Relaxed structures from a DFT study of a vacancy of Mo in free-standing monolayer MoSi2N4

They can include metastable forms and reference structures, such as a clean host or a free molecule. Learned potentials proposed many of the starting structures, and made any amorphous part.

A slab (Mo35N144Si72, charge -1, net moment 1 μB), relaxed in HSE06:
251
Lattice="17.2989 0 0 -8.6494 14.9813 0 0 0 23" pbc="T T F"
N 4.321 0.832 8.041
N 7.208 0.833 8.036
N 10.093 0.833 8.037
N 12.98 0.83 8.046
N 15.864 0.824 8.048
N 0.001 3.343 8.001
N 2.881 3.326 8.041
N 5.766 3.329 8.035
N 8.651 3.33 8.035
N 11.535 3.328 8.035
N 14.421 3.321 8.048
N -1.443 5.83 8.031
N 1.443 5.83 8.031
N 4.326 5.825 8.036
N 7.209 5.827 8.034
N 10.091 5.826 8.035
N 12.975 5.823 8.037
N -2.884 8.322 8.034
N -0.001 8.324 8.028
N 2.883 8.322 8.033
N 5.768 8.324 8.037
N 8.65 8.326 8.035
N 11.53 8.325 8.037
N -4.322 10.817 8.031
N -1.441 10.818 8.028
N 1.438 10.818 8.028
N 4.319 10.815 8.033
N 7.209 10.826 8.046
N 10.087 10.828 8.048
N -5.754 13.311 8.001
N -2.879 13.316 8.031
N -0.001 13.317 8.033
N 2.876 13.314 8.033
N 5.746 13.305 7.992
N 8.645 13.326 8.048
N 1.434 0.828 8.057
Si 2.871 1.657 8.55
Si 5.761 1.663 8.539
Si 8.65 1.665 8.538
Si 11.54 1.662 8.54
Si -1.432 4.161 8.534
Si 1.435 4.161 8.534
Si 4.321 4.158 8.539
Si 7.207 4.161 8.537
Si 10.094 4.161 8.537
Si 12.98 4.156 8.539
Si -2.882 6.658 8.537
Si 0 6.66 8.532
Si 2.883 6.657 8.537
Si 5.767 6.659 8.538
Si 8.65 6.661 8.537
Si 11.533 6.659 8.538
Si -4.325 9.156 8.537
Si -1.442 9.155 8.533
Si 1.44 9.154 8.533
Si 4.324 9.154 8.537
Si 7.209 9.162 8.54
Si 10.089 9.164 8.539
Si 2.879 11.649 8.531
Si -5.762 11.66 8.534
Si -2.882 11.652 8.532
Si -0.002 11.651 8.533
Si 5.759 11.657 8.531
Si -4.328 14.144 8.534
Si -1.443 14.149 8.537
Si 1.44 14.149 8.537
Si 4.325 14.14 8.531
Si -0.002 1.674 8.569
Si 14.433 1.652 8.556
Si 8.647 11.673 8.556
Si -7.201 14.143 8.57
Si 7.191 14.14 8.558
N 14.459 1.629 10.287
N 2.862 1.653 10.28
N 5.765 1.665 10.27
N 8.652 1.667 10.27
N 11.543 1.666 10.271
N -0.015 1.8 10.264
N -1.437 4.189 10.27
N 1.445 4.184 10.27
N 4.325 4.16 10.27
N 7.21 4.163 10.269
N 10.094 4.161 10.269
N 12.98 4.153 10.271
N -2.884 6.661 10.27
N 0.001 6.672 10.265
N 2.886 6.661 10.269
N 5.769 6.659 10.27
N 8.651 6.661 10.269
N 11.533 6.658 10.27
N -4.323 9.153 10.27
N -1.44 9.156 10.266
N 1.439 9.155 10.266
N 4.322 9.151 10.269
N 7.214 9.164 10.271
N 10.087 9.164 10.271
N -5.74 11.642 10.27
N -2.871 11.646 10.264
N 2.868 11.643 10.264
N 5.738 11.636 10.272
N -0.001 11.65 10.266
N 8.64 11.706 10.286
N -7.099 14.069 10.265
N -4.303 14.14 10.27
N -1.438 14.149 10.269
N 1.436 14.149 10.269
N 4.296 14.132 10.272
N 7.051 14.059 10.252
Mo 5.773 0.001 11.5
Mo 8.649 0.001 11.5
Mo 11.525 0 11.5
Mo -1.366 2.521 11.5
Mo 1.413 2.508 11.5
Mo 4.315 2.491 11.5
Mo 7.208 2.498 11.5
Mo 10.097 2.497 11.5
Mo 13 2.484 11.5
Mo -2.885 4.997 11.5
Mo 0.003 5.019 11.5
Mo 2.887 4.999 11.5
Mo 5.768 4.993 11.5
Mo 8.652 4.995 11.5
Mo 11.537 4.99 11.5
Mo -4.324 7.491 11.5
Mo -1.441 7.496 11.5
Mo 1.442 7.495 11.5
Mo 4.325 7.49 11.5
Mo 7.211 7.496 11.5
Mo 10.09 7.496 11.5
Mo -5.764 9.984 11.5
Mo -2.878 9.986 11.5
Mo -0.001 9.987 11.5
Mo 2.877 9.983 11.5
Mo 5.762 9.981 11.5
Mo 8.651 10.016 11.5
Mo -7.149 12.537 11.5
Mo -4.301 12.475 11.5
Mo -1.438 12.482 11.5
Mo 1.435 12.481 11.5
Mo 4.296 12.468 11.5
Mo 7.154 12.518 11.5
Mo 5.768 14.916 11.5
Mo -5.771 14.95 11.5
N 14.458 1.629 12.713
N 2.863 1.653 12.721
N 5.765 1.665 12.73
N 8.652 1.667 12.73
N 11.543 1.666 12.729
N -0.015 1.8 12.736
N -1.437 4.189 12.73
N 1.445 4.184 12.73
N 4.325 4.16 12.73
N 7.21 4.163 12.731
N 10.094 4.161 12.731
N 12.98 4.153 12.729
N -2.884 6.661 12.73
N 0.001 6.672 12.736
N 2.886 6.662 12.731
N 5.769 6.659 12.73
N 8.651 6.661 12.731
N 11.533 6.658 12.73
N -4.323 9.153 12.73
N -1.44 9.156 12.734
N 1.439 9.155 12.734
N 4.322 9.151 12.731
N 7.214 9.164 12.729
N 10.087 9.164 12.729
N -5.74 11.642 12.73
N -2.871 11.646 12.736
N 2.868 11.643 12.736
N 5.738 11.636 12.728
N -0.001 11.65 12.734
N 8.64 11.706 12.713
N -7.099 14.069 12.735
N -4.303 14.14 12.73
N -1.438 14.149 12.731
N 1.436 14.149 12.731
N 4.296 14.132 12.728
N 7.051 14.059 12.748
Si -0.002 1.674 14.431
Si 14.433 1.652 14.444
Si 8.647 11.673 14.444
Si -7.201 14.143 14.43
Si 7.191 14.14 14.441
Si 2.871 1.658 14.45
Si 5.761 1.663 14.461
Si 8.65 1.665 14.462
Si 11.54 1.662 14.46
Si -1.432 4.161 14.467
Si 1.435 4.161 14.466
Si 4.321 4.158 14.461
Si 7.207 4.161 14.463
Si 10.094 4.161 14.463
Si 12.981 4.156 14.461
Si -2.882 6.658 14.463
Si 0 6.66 14.468
Si 2.883 6.657 14.463
Si 5.767 6.659 14.462
Si 8.65 6.661 14.463
Si 11.533 6.659 14.462
Si -4.325 9.156 14.463
Si -1.442 9.155 14.467
Si 1.44 9.154 14.467
Si 4.324 9.154 14.463
Si 7.209 9.162 14.46
Si 10.089 9.164 14.461
Si 2.879 11.65 14.469
Si -5.762 11.66 14.466
Si -2.882 11.652 14.468
Si -0.002 11.651 14.467
Si 5.759 11.657 14.469
Si -4.328 14.144 14.466
Si -1.443 14.149 14.463
Si 1.44 14.149 14.463
Si 4.325 14.14 14.469
N 1.434 0.828 14.943
N 4.321 0.832 14.959
N 7.208 0.833 14.964
N 10.093 0.833 14.963
N 12.98 0.83 14.954
N 15.864 0.824 14.952
N 0.001 3.343 15
N 2.881 3.326 14.959
N 5.766 3.329 14.965
N 8.651 3.33 14.966
N 11.535 3.328 14.965
N 14.421 3.322 14.952
N -1.443 5.83 14.969
N 1.443 5.83 14.969
N 4.326 5.825 14.964
N 7.209 5.827 14.966
N 10.091 5.826 14.965
N 12.975 5.823 14.963
N -2.884 8.322 14.966
N -0.001 8.324 14.972
N 2.883 8.322 14.967
N 5.768 8.324 14.963
N 8.65 8.326 14.965
N 11.53 8.325 14.963
N -4.322 10.817 14.969
N -1.441 10.818 14.972
N 1.438 10.818 14.972
N 4.319 10.815 14.967
N 7.209 10.826 14.954
N 10.087 10.828 14.952
N -5.754 13.311 14.999
N -2.879 13.316 14.969
N -0.001 13.317 14.967
N 2.876 13.314 14.967
N 5.746 13.305 15.008
N 8.645 13.327 14.952

A slab (Mo35N144Si72, charge -2, net moment 2 μB), relaxed in r2SCAN+rVV10:
251
Lattice="17.3378 0 0 -8.6689 15.015 0 0 0 23" pbc="T T F"
N 1.437 0.83 8.034
N 4.329 0.833 8.026
N 7.222 0.834 8.02
N 10.115 0.834 8.02
N 13.008 0.833 8.026
N 15.9 0.83 8.034
N 2.886 3.332 8.026
N 5.777 3.335 8.019
N 8.669 3.337 8.019
N 11.56 3.335 8.02
N 14.452 3.332 8.026
N 0 3.351 7.985
N -1.446 5.844 8.015
N 1.446 5.844 8.015
N 4.334 5.837 8.02
N 7.224 5.839 8.019
N 10.113 5.839 8.019
N 13.003 5.837 8.02
N -2.89 8.341 8.017
N 0 8.344 8.013
N 2.89 8.341 8.017
N 5.78 8.342 8.02
N 8.669 8.344 8.02
N 11.557 8.342 8.02
N -4.331 10.841 8.014
N -1.443 10.843 8.012
N 1.443 10.843 8.013
N 4.331 10.841 8.015
N 7.226 10.849 8.026
N 10.112 10.849 8.026
N -5.767 13.339 7.984
N -2.885 13.345 8.014
N 0 13.347 8.017
N 2.885 13.345 8.015
N 5.767 13.339 7.985
N 8.668 13.355 8.034
Si 2.872 1.658 8.543
Si 5.771 1.665 8.528
Si 8.669 1.667 8.527
Si 11.566 1.665 8.528
Si 14.465 1.658 8.543
Si -1.436 4.169 8.524
Si 1.436 4.169 8.523
Si 4.327 4.165 8.528
Si 7.221 4.169 8.526
Si 10.116 4.169 8.526
Si 13.01 4.165 8.528
Si -2.888 6.672 8.526
Si 0 6.674 8.521
Si 2.888 6.672 8.526
Si 5.778 6.674 8.527
Si 8.669 6.676 8.526
Si 11.559 6.674 8.527
Si -4.334 9.177 8.525
Si -1.445 9.176 8.522
Si 1.444 9.176 8.522
Si 4.334 9.177 8.526
Si 7.225 9.184 8.528
Si 10.112 9.184 8.528
Si -5.777 11.687 8.523
Si -2.889 11.678 8.52
Si 0 11.678 8.522
Si 2.889 11.678 8.521
Si 5.776 11.687 8.524
Si 8.669 11.698 8.543
Si -4.341 14.174 8.523
Si -1.446 14.18 8.525
Si 1.446 14.18 8.526
Si 4.34 14.174 8.524
Si 0 1.676 8.567
Si -7.218 14.177 8.567
Si 7.217 14.177 8.566
N 2.859 1.651 10.267
N 5.773 1.667 10.257
N 8.669 1.668 10.256
N 11.564 1.667 10.257
N 14.478 1.651 10.268
N 0 1.791 10.256
N -1.445 4.194 10.256
N 1.445 4.194 10.256
N 4.331 4.166 10.257
N 7.223 4.17 10.256
N 10.115 4.17 10.256
N 13.007 4.166 10.257
N -2.891 6.677 10.255
N 0 6.687 10.251
N 2.89 6.677 10.255
N 5.779 6.673 10.256
N 8.669 6.674 10.256
N 11.558 6.673 10.256
N -4.332 9.173 10.255
N -1.443 9.177 10.253
N 1.443 9.177 10.253
N 4.331 9.173 10.255
N 7.226 9.181 10.257
N 10.111 9.181 10.257
N -5.759 11.666 10.256
N -2.878 11.671 10.251
N 0 11.676 10.253
N 2.878 11.671 10.251
N 5.758 11.666 10.256
N 8.669 11.713 10.268
N -7.118 14.119 10.255
N 7.118 14.119 10.256
N -4.314 14.169 10.256
N -1.441 14.179 10.255
N 1.441 14.179 10.255
N 4.314 14.169 10.256
Mo 5.783 -0.001 11.5
Mo 8.669 -0.001 11.5
Mo 11.555 -0.001 11.5
Mo -1.396 2.512 11.5
Mo 1.395 2.512 11.5
Mo 4.316 2.492 11.5
Mo 7.22 2.501 11.5
Mo 10.117 2.501 11.5
Mo 13.021 2.492 11.5
Mo -2.891 5.008 11.5
Mo 0 5.027 11.5
Mo 2.89 5.008 11.5
Mo 5.776 5.002 11.5
Mo 8.669 5.005 11.5
Mo 11.561 5.002 11.5
Mo -4.334 7.508 11.5
Mo -1.444 7.512 11.5
Mo 1.444 7.512 11.5
Mo 4.334 7.508 11.5
Mo 7.225 7.511 11.5
Mo 10.113 7.511 11.5
Mo -5.777 10.007 11.5
Mo -2.885 10.008 11.5
Mo 0 10.01 11.5
Mo 2.885 10.008 11.501
Mo 5.776 10.007 11.5
Mo 8.669 10.03 11.5
Mo -4.316 12.501 11.5
Mo -1.441 12.509 11.5
Mo 1.441 12.509 11.5
Mo 4.315 12.501 11.5
Mo -7.191 12.551 11.5
Mo 7.191 12.551 11.5
Mo -5.796 14.967 11.5
Mo 5.796 14.967 11.5
N 2.859 1.651 12.733
N 5.774 1.667 12.743
N 8.669 1.668 12.744
N 11.564 1.667 12.744
N 14.478 1.651 12.733
N 0 1.791 12.745
N -1.445 4.194 12.745
N 1.444 4.194 12.744
N 4.331 4.166 12.743
N 7.223 4.17 12.745
N 10.114 4.17 12.745
N 13.006 4.166 12.744
N -2.891 6.677 12.745
N 0 6.686 12.75
N 2.89 6.677 12.745
N 5.779 6.673 12.745
N 8.669 6.674 12.745
N 11.558 6.673 12.744
N -4.332 9.173 12.745
N -1.443 9.177 12.748
N 1.443 9.177 12.748
N 4.331 9.173 12.745
N 7.226 9.181 12.744
N 10.111 9.181 12.743
N -5.759 11.666 12.744
N -2.878 11.671 12.749
N 0 11.676 12.748
N 2.878 11.671 12.75
N 5.759 11.666 12.745
N 8.669 11.713 12.733
N -7.118 14.119 12.744
N 7.118 14.119 12.745
N -4.314 14.168 12.744
N -1.441 14.179 12.745
N 1.441 14.179 12.745
N 4.314 14.169 12.745
Si 0 1.676 14.434
Si -7.218 14.177 14.433
Si 7.217 14.177 14.434
Si 2.872 1.658 14.457
Si 5.771 1.665 14.472
Si 8.669 1.667 14.474
Si 11.566 1.665 14.472
Si 14.465 1.658 14.458
Si -1.436 4.169 14.477
Si 1.436 4.169 14.477
Si 4.327 4.165 14.472
Si 7.221 4.169 14.475
Si 10.116 4.169 14.475
Si 13.01 4.165 14.473
Si -2.888 6.672 14.475
Si 0 6.674 14.48
Si 2.888 6.672 14.475
Si 5.778 6.674 14.474
Si 8.669 6.676 14.475
Si 11.559 6.674 14.474
Si -4.335 9.177 14.475
Si -1.445 9.176 14.479
Si 1.444 9.176 14.479
Si 4.334 9.177 14.475
Si 7.225 9.184 14.472
Si 10.112 9.184 14.472
Si -5.777 11.687 14.477
Si -2.889 11.678 14.48
Si 0 11.678 14.479
Si 2.889 11.678 14.48
Si 5.776 11.687 14.477
Si 8.669 11.698 14.457
Si -4.341 14.174 14.477
Si -1.446 14.18 14.475
Si 1.446 14.18 14.475
Si 4.34 14.174 14.477
N 1.437 0.83 14.966
N 4.329 0.833 14.974
N 7.222 0.834 14.98
N 10.115 0.834 14.98
N 13.008 0.833 14.975
N 15.9 0.83 14.967
N 2.886 3.332 14.975
N 5.777 3.335 14.981
N 8.669 3.337 14.981
N 11.56 3.335 14.981
N 14.451 3.333 14.975
N 0 3.351 15.016
N -1.446 5.844 14.986
N 1.446 5.844 14.986
N 4.334 5.838 14.98
N 7.224 5.839 14.981
N 10.113 5.839 14.981
N 13.003 5.838 14.981
N -2.89 8.341 14.984
N 0 8.344 14.988
N 2.89 8.341 14.984
N 5.78 8.343 14.981
N 8.669 8.344 14.981
N 11.557 8.343 14.98
N -4.331 10.841 14.986
N -1.443 10.843 14.988
N 1.443 10.843 14.988
N 4.331 10.841 14.986
N 7.226 10.849 14.974
N 10.112 10.849 14.974
N -5.768 13.339 15.015
N -2.885 13.345 14.986
N 0 13.347 14.984
N 2.885 13.345 14.986
N 5.767 13.339 15.016
N 8.669 13.355 14.966

A slab (Mo35N144Si72, charge -2), relaxed in r2SCAN+rVV10:
251
Lattice="17.3378 0 0 -8.6689 15.015 0 0 0 23" pbc="T T F"
N 1.434 0.835 8.038
N 4.329 0.834 8.023
N 7.223 0.834 8.019
N 10.116 0.834 8.022
N 13.01 0.831 8.031
N 15.899 0.83 8.023
N 2.887 3.336 8.021
N 5.778 3.336 8.019
N 8.67 3.336 8.019
N 11.562 3.334 8.02
N 14.453 3.331 8.031
N 0 3.355 7.98
N -1.447 5.846 8.014
N 1.445 5.845 8.016
N 4.334 5.838 8.02
N 7.224 5.838 8.019
N 10.114 5.838 8.019
N 13.004 5.836 8.021
N -2.892 8.342 8.017
N -0.002 8.345 8.012
N 2.888 8.342 8.016
N 5.779 8.341 8.02
N 8.668 8.342 8.019
N 11.557 8.341 8.019
N -4.334 10.843 8.012
N -1.446 10.844 8.013
N 1.44 10.843 8.012
N 4.329 10.84 8.017
N 7.222 10.846 8.022
N 10.11 10.848 8.023
N -5.778 13.345 7.998
N -2.889 13.346 8.012
N -0.002 13.347 8.016
N 2.882 13.344 8.015
N 5.762 13.336 7.98
N 8.662 13.354 8.038
Si 2.874 1.662 8.538
Si 5.771 1.665 8.527
Si 8.669 1.666 8.527
Si 11.568 1.664 8.529
Si -1.435 4.171 8.522
Si 1.437 4.17 8.524
Si 4.328 4.166 8.528
Si 7.222 4.169 8.526
Si 10.117 4.168 8.526
Si 13.011 4.164 8.529
Si -2.889 6.674 8.526
Si -0.001 6.675 8.521
Si 2.888 6.673 8.525
Si 5.778 6.673 8.526
Si 8.669 6.675 8.526
Si 11.56 6.673 8.526
Si -4.336 9.179 8.525
Si -1.447 9.177 8.522
Si 1.443 9.176 8.522
Si 4.333 9.176 8.525
Si 7.224 9.182 8.528
Si 10.112 9.183 8.527
Si -5.781 11.688 8.526
Si -2.893 11.679 8.52
Si -0.003 11.678 8.522
Si 2.887 11.676 8.521
Si 5.776 11.684 8.524
Si 8.665 11.695 8.539
Si -4.344 14.176 8.526
Si -1.45 14.179 8.525
Si 1.444 14.179 8.526
Si 4.338 14.171 8.522
Si -0.005 1.68 8.56
Si 14.469 1.656 8.55
Si -7.228 14.182 8.578
Si 7.21 14.178 8.559
N -0.026 1.808 10.248
N 7.087 14.13 10.247
N 14.5 1.637 10.275
N 2.869 1.668 10.262
N 5.778 1.665 10.256
N 8.671 1.667 10.256
N 11.571 1.666 10.258
N -1.441 4.203 10.256
N 1.448 4.188 10.258
N 4.334 4.168 10.257
N 7.225 4.169 10.256
N 10.118 4.168 10.256
N 13.011 4.16 10.258
N -2.891 6.679 10.256
N 0.001 6.688 10.251
N 2.891 6.676 10.255
N 5.781 6.672 10.256
N 8.67 6.672 10.256
N 11.56 6.671 10.256
N -4.333 9.175 10.255
N -1.445 9.178 10.252
N 1.442 9.176 10.252
N 4.332 9.172 10.255
N 7.226 9.177 10.257
N 10.115 9.178 10.255
N -5.765 11.67 10.254
N -2.883 11.674 10.251
N -0.003 11.676 10.252
N 2.876 11.669 10.251
N 5.765 11.665 10.258
N 8.658 11.698 10.263
N -7.163 14.144 10.274
N -4.321 14.172 10.254
N -1.444 14.179 10.255
N 1.438 14.178 10.256
N 4.307 14.16 10.257
Mo 5.779 -0.001 11.5
Mo -1.361 2.528 11.5
Mo 1.429 2.496 11.5
Mo 4.325 2.493 11.5
Mo 7.223 2.5 11.5
Mo 10.121 2.499 11.5
Mo 13.033 2.484 11.5
Mo -2.89 5.01 11.5
Mo 0.004 5.029 11.5
Mo 2.89 5.007 11.5
Mo 5.779 5.002 11.5
Mo 8.671 5.003 11.5
Mo 11.565 4.999 11.5
Mo -4.334 7.509 11.5
Mo -1.444 7.514 11.5
Mo 1.445 7.512 11.5
Mo 4.334 7.507 11.5
Mo 7.226 7.508 11.5
Mo 10.114 7.509 11.5
Mo -5.779 10.01 11.5
Mo -2.888 10.01 11.5
Mo -0.002 10.01 11.5
Mo 2.885 10.006 11.5
Mo 5.777 10.007 11.5
Mo 8.672 10.023 11.5
Mo -4.324 12.505 11.5
Mo -1.445 12.51 11.5
Mo 1.438 12.508 11.5
Mo 4.315 12.495 11.5
Mo 7.219 12.53 11.5
Mo -7.204 12.554 11.5
Mo 5.798 14.929 11.5
Mo -5.805 14.979 11.5
Mo -0.002 15.013 11.5
Mo 2.884 15.012 11.5
N 14.5 1.637 12.725
N 2.869 1.668 12.738
N 5.778 1.665 12.745
N 8.671 1.667 12.744
N 11.571 1.666 12.742
N -1.441 4.203 12.744
N 1.448 4.188 12.743
N 4.334 4.168 12.744
N 7.225 4.169 12.745
N 10.118 4.168 12.744
N 13.011 4.16 12.742
N -2.891 6.679 12.745
N 0.001 6.688 12.749
N 2.891 6.676 12.745
N 5.781 6.672 12.744
N 8.67 6.672 12.745
N 11.56 6.671 12.744
N -4.333 9.175 12.745
N -1.445 9.178 12.748
N 1.442 9.176 12.748
N 4.332 9.172 12.745
N 7.226 9.177 12.743
N 10.115 9.178 12.745
N -5.765 11.669 12.747
N -2.883 11.674 12.749
N -0.003 11.676 12.748
N 2.877 11.669 12.749
N 5.765 11.665 12.742
N 8.658 11.698 12.737
N -7.163 14.144 12.727
N -4.321 14.172 12.746
N -1.444 14.179 12.745
N 1.439 14.178 12.745
N 4.307 14.16 12.743
N -0.026 1.808 12.753
N 7.087 14.13 12.753
Si -0.005 1.68 14.44
Si -7.228 14.182 14.422
Si 7.21 14.178 14.441
Si 2.874 1.662 14.462
Si 5.771 1.665 14.473
Si 8.669 1.666 14.474
Si 11.568 1.664 14.471
Si 14.469 1.655 14.45
Si -1.435 4.171 14.478
Si 1.437 4.169 14.476
Si 4.328 4.166 14.472
Si 7.222 4.169 14.475
Si 10.117 4.168 14.474
Si 13.011 4.164 14.471
Si -2.889 6.674 14.474
Si -0.001 6.675 14.48
Si 2.888 6.673 14.475
Si 5.778 6.673 14.474
Si 8.669 6.675 14.474
Si 11.56 6.673 14.474
Si -4.336 9.179 14.475
Si -1.447 9.177 14.478
Si 1.443 9.176 14.478
Si 4.333 9.176 14.475
Si 7.224 9.182 14.472
Si 10.112 9.183 14.473
Si -5.781 11.688 14.474
Si -2.893 11.679 14.48
Si -0.003 11.678 14.478
Si 2.887 11.676 14.479
Si 5.776 11.684 14.476
Si 8.665 11.694 14.461
Si -4.344 14.176 14.474
Si -1.45 14.179 14.476
Si 1.444 14.179 14.474
Si 4.338 14.171 14.477
N 1.434 0.834 14.962
N 4.329 0.834 14.977
N 7.223 0.834 14.981
N 10.116 0.834 14.979
N 13.01 0.831 14.969
N 15.899 0.829 14.977
N 2.887 3.336 14.979
N 5.778 3.336 14.981
N 8.67 3.336 14.981
N 11.562 3.334 14.98
N 14.453 3.331 14.969
N 0 3.355 15.02
N -1.447 5.846 14.986
N 1.445 5.845 14.984
N 4.334 5.838 14.981
N 7.224 5.838 14.981
N 10.114 5.837 14.981
N 13.004 5.836 14.979
N -2.892 8.342 14.984
N -0.002 8.345 14.988
N 2.888 8.341 14.984
N 5.779 8.341 14.98
N 8.668 8.342 14.981
N 11.557 8.341 14.981
N -4.334 10.842 14.988
N -1.446 10.844 14.988
N 1.44 10.843 14.988
N 4.329 10.84 14.983
N 7.222 10.846 14.978
N 10.11 10.848 14.977
N -5.777 13.345 15.003
N -2.889 13.346 14.988
N -0.002 13.347 14.984
N 2.882 13.344 14.985
N 5.762 13.336 15.02
N 8.662 13.354 14.963
